Relaxed surfaces of ZnIn2S4 (I-4)

Miller indices refer to the conventional cell with roughly a = 5.4 Å, c = 11.0 Å. A slab's termination, or an adsorbate's site, needn't be the most stable one. Unless it was free, the lattice is the bulk crystal's, which may come from another functional.

A (100) slab with H added as an adsorbate (1 H, 6 In, 12 S and 3 Zn atoms, net moment 1 μB), relaxed in r2SCAN+rVV10 with the first 12 atoms held:
22
Lattice="5.4592 0 0 0 11.1111 0 0 0 22.8454" pbc="T T F"
S 4.173 9.853 5.835
S 1.509 6.801 5.878
In 0.025 8.216 7.067
Zn 2.432 5.966 7.678
In 3.061 10.633 7.754
S 1.337 4.15 8.63
S 4.224 1.469 8.728
S 4.038 7.058 8.826
S 1.219 9.666 8.92
Zn 0 0.117 10.173
In 2.73 2.814 10.173
In 0 5.568 10.173
S 1.412 7.107 11.418
S 4.086 9.831 11.394
S 1.24 1.469 11.61
S 4.093 4.229 11.763
Zn 3.038 6.091 12.569
In 0.038 8.53 12.948
In 2.867 0.157 13.036
H 3.793 1.235 14
S 3.78 7.32 14.279
S 1.764 9.473 14.401

A (100) slab with H added as an adsorbate (1 H, 6 In, 12 S and 3 Zn atoms), relaxed in r2SCAN+rVV10 with the first 12 atoms held:
22
Lattice="5.4592 0 0 0 11.1111 0 0 0 22.8454" pbc="T T F"
S 4.173 9.853 5.835
S 1.509 6.801 5.878
In 0.025 8.216 7.067
Zn 2.432 5.966 7.678
In 3.061 10.633 7.754
S 1.337 4.15 8.63
S 4.224 1.469 8.728
S 4.038 7.058 8.826
S 1.219 9.666 8.92
Zn 0 0.117 10.173
In 2.73 2.814 10.173
In 0 5.568 10.173
S 4.069 9.796 11.386
S 1.428 7.094 11.465
S 1.19 1.528 11.595
S 4.125 4.186 11.758
Zn 3.047 6.024 12.532
In 0.112 8.644 12.951
In 2.855 0.209 13.063
S 4.044 7.057 14.287
H 3.083 8.044 14.433
S 1.547 9.751 14.515

A (100) slab (6 In, 12 S and 3 Zn atoms), relaxed in r2SCAN+rVV10 with the first 12 atoms held:
21
Lattice="5.4592 0 0 0 11.1111 0 0 0 22.8454" pbc="T T F"
S 4.173 9.853 5.835
S 1.509 6.801 5.878
In 0.025 8.216 7.067
Zn 2.432 5.966 7.678
In 3.061 10.633 7.754
S 1.337 4.15 8.63
S 4.224 1.469 8.728
S 4.038 7.058 8.826
S 1.219 9.666 8.92
Zn 0 0.117 10.173
In 2.73 2.814 10.173
In 0 5.568 10.173
S 4.24 9.67 11.426
S 1.421 7.057 11.521
S 1.236 1.469 11.617
S 4.123 4.149 11.714
In 2.398 10.633 12.591
Zn 3.032 5.964 12.666
In 5.437 8.213 13.285
S 3.946 6.805 14.469
S 1.279 9.86 14.51
